Relaxed structures: SrMg3SnN4

One point defect at a time was put into SrMg3SnN4: N vacancy (site 3 of 4); N vacancy (site 4 of 4); Mg vacancy (site 3 of 3). The perfect cell has 27 atoms. Its lattice was held, and the atoms relaxed.

A neutral N vacancy (site 3 of 4) in SrMg3SnN4 (Cm), 27-atom cell, relaxed in r2SCAN (VASP):
26
Lattice="6.0377 -5.1802 0.0116 6.0377 5.1802 0.0116 0.0636 -5.1802 6.0924" pbc="T T T"
N 4.104 -3.44 0.909
N 10.142 -1.74 0.92
Mg 8.945 -3.411 1.038
Mg 2.908 -1.769 1.027
Mg 8.975 0 1.015
N 7.089 0 1.991
N 7.162 -3.435 2.076
N 1.124 -1.746 2.065
Mg 5.019 -3.442 2.729
Mg 11.057 -1.738 2.74
Mg 4.949 0 2.799
Sn 7.373 -5.18 3.271
Sn 1.278 -3.485 3.267
Sn 7.316 -1.695 3.278
N 5.316 -1.726 3.94
N 5.331 -5.18 3.963
N 11.354 -3.454 3.952
Mg 3.488 -5.18 4.821
N 8.413 -5.18 5.028
N 2.345 -3.463 5.048
Mg 9.598 -3.442 5.007
Mg 3.561 -1.738 4.995
N 8.383 -1.717 5.059
Sr 6.245 -6.976 6.004
Sr 6.245 -3.384 6.004
Sr 6.097 0 6.1

A neutral N vacancy (site 3 of 4) in SrMg3SnN4 (Cm), 27-atom cell, relaxed in PBEsol (VASP):
26
Lattice="6.0452 -5.1678 0.011 6.0452 5.1678 0.011 0.0631 -5.1678 6.0814" pbc="T T T"
N 4.128 -3.432 0.895
N 10.173 -1.736 0.906
Mg 8.962 -3.406 1.042
Mg 2.917 -1.762 1.032
Mg 8.987 0 1.02
N 7.082 0 1.969
N 7.167 -3.435 2.067
N 1.122 -1.732 2.056
Mg 5.02 -3.436 2.729
Mg 11.065 -1.732 2.74
Mg 4.956 0 2.784
Sn 7.371 -5.168 3.275
Sn 1.283 -3.477 3.257
Sn 7.328 -1.691 3.268
N 5.335 -1.722 3.945
N 5.342 -5.168 3.984
N 11.38 -3.446 3.956
Mg 3.483 -5.168 4.811
N 8.423 -5.168 5.017
N 2.333 -3.451 5.045
Mg 9.608 -3.433 4.985
Mg 3.563 -1.735 4.974
N 8.378 -1.717 5.056
Sr 6.255 -6.97 5.988
Sr 6.255 -3.365 5.988
Sr 6.096 0 6.081

A neutral N vacancy (site 4 of 4) in SrMg3SnN4 (Cm), 27-atom cell, spin-polarized, relaxed in r2SCAN (VASP):
26
Lattice="6.0377 -5.1802 0.0116 6.0377 5.1802 0.0116 0.0636 -5.1802 6.0924" pbc="T T T"
Sr 6.15 -5.121 0.104
Sr 6.15 1.667 0.104
N 4.15 -3.469 0.844
N 10.223 -1.727 0.789
N 4.15 0.015 0.844
Mg 9.028 -3.434 0.998
Mg 2.999 -1.727 1.011
Mg 9.028 -0.02 0.998
N 7.254 -3.447 2.104
N 1.16 -1.727 2.064
N 7.254 -0.006 2.104
Mg 4.964 -3.5 2.659
Mg 11.015 -1.727 2.694
Mg 4.964 0.047 2.659
Sn 7.31 -5.178 3.314
Sn 1.272 -3.456 3.303
Sn 7.124 -1.727 3.447
N 5.274 -5.16 3.843
N 11.311 -3.473 3.855
Mg 3.548 -5.166 4.96
Mg 9.586 -3.467 4.972
Mg 3.412 -1.727 4.955
N 8.473 -1.727 4.99
N 8.317 -5.162 5.075
N 2.279 -3.472 5.064
Sr 6.121 -6.907 6.08

A neutral N vacancy (site 4 of 4) in SrMg3SnN4 (Cm), 27-atom cell, spin-polarized, relaxed in PBEsol (VASP):
26
Lattice="6.0452 -5.1678 0.011 6.0452 5.1678 0.011 0.0631 -5.1678 6.0814" pbc="T T T"
Sr 6.15 -5.1 0.102
Sr 6.15 1.655 0.102
N 4.162 -3.455 0.838
N 10.255 -1.723 0.784
N 4.162 0.009 0.838
Mg 9.039 -3.423 1.005
Mg 2.992 -1.723 1.009
Mg 9.039 -0.022 1.005
N 1.154 -1.723 2.047
N 7.246 -3.437 2.089
N 7.246 -0.008 2.089
Mg 4.972 -3.503 2.658
Mg 11.04 -1.723 2.691
Mg 4.972 0.057 2.658
Sn 7.331 -5.168 3.306
Sn 1.286 -3.445 3.295
Sn 7.123 -1.723 3.427
N 5.296 -5.153 3.861
N 11.341 -3.46 3.872
Mg 3.545 -5.155 4.943
Mg 3.437 -1.723 4.942
Mg 9.59 -3.458 4.954
N 8.45 -1.723 4.984
N 8.332 -5.153 5.071
N 2.286 -3.46 5.06
Sr 6.116 -6.89 6.056

A neutral Mg vacancy (site 3 of 3) in SrMg3SnN4 (Cm), 27-atom cell, spin-polarized, relaxed in r2SCAN (VASP):
26
Lattice="6.0377 -5.1802 0.0116 6.0377 5.1802 0.0116 0.0636 -5.1802 6.0924" pbc="T T T"
Sr 6.161 -1.727 0.041
N 4.144 -3.452 0.883
N 4.144 -0.002 0.883
Mg 8.977 0.01 0.891
Mg 2.94 1.716 0.879
Mg 2.982 -1.727 0.987
N 10.109 -1.727 0.999
N 7.284 -3.433 2.079
N 1.217 -1.727 2.112
N 7.284 -0.02 2.079
Mg 4.949 -3.399 2.757
Mg 11.11 -1.727 2.77
Mg 4.949 -0.054 2.757
Sn 7.309 -5.148 3.301
Sn 1.271 -3.486 3.29
Sn 7.336 -1.727 3.324
N 5.276 -5.164 3.84
N 11.314 -3.469 3.852
N 5.376 -1.727 3.953
Mg 3.588 -5.211 4.969
Mg 9.625 -3.422 4.981
N 8.449 -1.727 5.025
N 8.212 -4.941 5.084
N 2.174 -3.693 5.073
Sr 6.057 -3.432 6.022
Sr 6.057 -0.021 6.022

A neutral Mg vacancy (site 3 of 3) in SrMg3SnN4 (Cm), 27-atom cell, spin-polarized, relaxed in PBEsol (VASP):
26
Lattice="6.0452 -5.1678 0.011 6.0452 5.1678 0.011 0.0631 -5.1678 6.0814" pbc="T T T"
Sr 6.164 -1.723 0.014
N 4.154 -3.453 0.876
N 10.208 -1.723 0.945
N 4.154 0.008 0.876
Mg 9.002 -0.038 0.891
Mg 2.957 1.76 0.88
Mg 2.977 -1.723 0.986
N 7.283 -3.424 2.069
N 1.213 -1.723 2.102
N 7.283 -0.021 2.069
Mg 4.962 -3.395 2.75
Mg 11.081 -1.723 2.771
Mg 4.962 -0.05 2.75
Sn 7.32 -5.141 3.301
Sn 1.274 -3.472 3.29
Sn 7.368 -1.723 3.318
N 5.284 -5.149 3.852
N 11.329 -3.464 3.863
N 5.398 -1.723 3.94
Mg 3.569 -5.178 4.956
Mg 9.614 -3.435 4.967
N 8.467 -1.723 5.021
N 8.185 -4.947 5.1
N 2.14 -3.666 5.089
Sr 6.067 -3.411 6.011
Sr 6.067 -0.034 6.011
